Relaxed structures: Fm-3m CaTe(100) on Fm-3m PbTe(100)

5 cells of CaTe(100) on 5 of PbTe(100), with [03-1] along [01-3]; the film is strained by +2.3% and +2.3% in the plane and −0.6% along its normal. The learned potential PET-MAD placed the film on the substrate, for up to three pairs of terminations. DFT then relaxed up to 6 Å on each side of the interface, with the rest of the substrate held and the rest of the film rigid, and the same atoms of each slab alone.

The interface (30 Ca, 35 Pb and 65 Te atoms), relaxed in r2SCAN+rVV10:
130
Lattice="4.6017 9.2034 0 -9.2034 4.6017 0 0 0 51.84" pbc="T T F"
Te -2.306 2.303 6.548
Te -6.907 6.905 6.548
Te -2.306 6.905 6.548
Te 2.296 6.905 6.548
Te -2.306 11.506 6.548
Pb -0.006 0.011 6.698
Pb -4.607 4.613 6.698
Pb -0.006 4.613 6.698
Pb -4.607 9.214 6.698
Pb -0.006 9.214 6.698
Pb -2.298 2.302 9.67
Pb -6.9 6.903 9.67
Pb -2.298 6.903 9.67
Pb 2.304 6.903 9.67
Pb -2.298 11.505 9.67
Te -4.602 4.597 9.77
Te 0 4.597 9.77
Te -4.602 9.199 9.77
Te 0 9.199 9.77
Te -4.602 13.801 9.77
Pb 0 0 13.063
Te -2.301 2.301 13.063
Pb -4.602 4.602 13.063
Pb 0 4.602 13.063
Te -6.902 6.902 13.063
Te -2.301 6.902 13.063
Te 2.301 6.902 13.063
Pb -4.602 9.203 13.063
Pb 0 9.203 13.063
Te -2.301 11.504 13.063
Te 0 0 16.317
Pb -2.301 2.301 16.317
Te -4.602 4.602 16.317
Te 0 4.602 16.317
Pb -6.902 6.902 16.317
Pb -2.301 6.902 16.317
Pb 2.301 6.902 16.317
Te -4.602 9.203 16.317
Te 0 9.203 16.317
Pb -2.301 11.504 16.317
Pb 0 0 19.571
Te -2.301 2.301 19.571
Pb -4.602 4.602 19.571
Pb 0 4.602 19.571
Te -6.902 6.902 19.571
Te -2.301 6.902 19.571
Te 2.301 6.902 19.571
Pb -4.602 9.203 19.571
Pb 0 9.203 19.571
Te -2.301 11.504 19.571
Te -0.003 4.585 22.794
Pb -2.301 11.483 22.846
Pb -2.274 2.305 22.906
Te -4.625 4.581 22.902
Pb -6.921 6.921 22.913
Pb -2.28 6.854 22.901
Pb 2.26 6.867 22.909
Te -4.593 9.194 22.916
Te -0.009 9.205 22.898
Te -4.6 13.774 22.924
Te -2.247 2.293 26.012
Pb -4.718 4.631 25.993
Pb 0.005 4.563 26.047
Te -2.296 6.812 25.998
Te -6.902 6.947 26.037
Te 2.221 6.889 26.023
Pb -4.468 9.12 26.009
Pb 0.066 9.3 26.003
Pb -4.648 13.651 26.003
Te -2.307 11.48 26.143
Te 0.003 4.461 29.371
Ca -0.498 1.239 29.54
Ca -3.207 4.96 29.536
Te -6.396 5.331 29.481
Ca 0.524 7.666 29.521
Te -2.792 8.182 29.495
Ca -5.983 8.54 29.522
Te 0.887 10.85 29.481
Ca -2.294 11.36 29.48
Te -5.465 11.848 29.493
Te -0.451 1.254 32.631
Ca 0.009 4.456 32.626
Te -3.193 4.908 32.63
Ca -6.423 5.351 32.623
Te 0.467 7.652 32.628
Ca -2.764 8.158 32.626
Te -5.998 8.593 32.628
Ca 0.904 10.88 32.624
Ca -5.492 11.821 32.625
Te -2.291 11.357 32.653
Ca -0.452 1.23 35.781
Te 0.008 4.452 35.781
Ca -3.213 4.912 35.781
Te -6.434 5.372 35.781
Ca 0.469 7.673 35.781
Te -2.753 8.133 35.781
Ca -5.974 8.593 35.781
Te 0.929 10.894 35.781
Ca -2.292 11.354 35.781
Te -5.514 11.814 35.781
Te -0.452 1.23 38.941
Ca 0.008 4.452 38.941
Te -3.213 4.912 38.941
Ca -6.434 5.372 38.941
Te 0.469 7.673 38.941
Ca -2.753 8.133 38.941
Te -5.974 8.593 38.941
Ca 0.929 10.894 38.941
Te -2.292 11.354 38.941
Ca -5.514 11.814 38.941
Ca -0.439 1.235 42.123
Te 0.017 4.455 42.076
Ca -3.2 4.917 42.123
Te -6.426 5.375 42.076
Ca 0.481 7.678 42.123
Te -2.744 8.136 42.076
Ca -5.961 8.598 42.123
Te 0.937 10.898 42.076
Ca -2.279 11.359 42.123
Te -5.505 11.818 42.076
Ca 0.012 4.449 45.146
Ca -6.43 5.369 45.146
Ca -2.749 8.13 45.146
Ca 0.932 10.891 45.146
Ca -5.51 11.812 45.146
Te -0.452 1.227 45.302
Te -3.213 4.908 45.302
Te 0.469 7.669 45.302
Te -5.974 8.589 45.302
Te -2.293 11.351 45.302

The strained slab of Fm-3m CaTe(100) alone (30 Ca and 30 Te atoms), relaxed in r2SCAN+rVV10:
60
Lattice="4.6017 9.2034 0 -9.2034 4.6017 0 0 0 30.24" pbc="T T F"
Te 0.012 4.448 7.182
Te -6.43 5.369 7.181
Te -2.752 8.131 7.182
Te 0.93 10.891 7.181
Te -5.514 11.814 7.183
Ca -0.446 1.233 7.338
Ca -3.215 4.909 7.342
Ca 0.468 7.666 7.339
Ca -5.968 8.591 7.339
Ca -2.289 11.35 7.34
Te -0.452 1.228 10.406
Ca 0.009 4.447 10.355
Te -3.213 4.91 10.406
Ca -6.433 5.367 10.355
Te 0.468 7.67 10.406
Ca -2.752 8.128 10.356
Te -5.974 8.59 10.407
Ca 0.93 10.89 10.353
Te -2.293 11.35 10.408
Ca -5.513 11.811 10.355
Ca -0.456 1.227 13.539
Te 0.005 4.448 13.539
Ca -3.217 4.908 13.539
Te -6.438 5.368 13.539
Ca 0.465 7.669 13.539
Te -2.756 8.129 13.539
Ca -5.978 8.589 13.539
Te 0.925 10.89 13.539
Ca -2.296 11.35 13.539
Te -5.517 11.81 13.539
Te -0.456 1.227 16.699
Ca 0.005 4.448 16.699
Te -3.217 4.908 16.699
Ca -6.438 5.368 16.699
Te 0.465 7.669 16.699
Ca -2.756 8.129 16.699
Te -5.978 8.589 16.699
Ca 0.925 10.89 16.699
Te -2.296 11.35 16.699
Ca -5.517 11.81 16.699
Te 0.013 4.452 19.833
Te -6.429 5.372 19.833
Te -2.748 8.133 19.833
Te 0.933 10.894 19.833
Te -5.509 11.814 19.833
Ca -0.443 1.232 19.881
Ca -3.204 4.913 19.881
Ca 0.478 7.674 19.881
Ca -5.965 8.594 19.881
Ca -2.283 11.355 19.881
Ca 0.008 4.445 22.904
Ca -6.434 5.365 22.904
Ca -2.753 8.127 22.904
Ca 0.928 10.887 22.904
Ca -5.514 11.808 22.904
Te -0.456 1.223 23.059
Te -3.217 4.904 23.059
Te 0.465 7.666 23.059
Te -5.978 8.586 23.059
Te -2.296 11.347 23.059
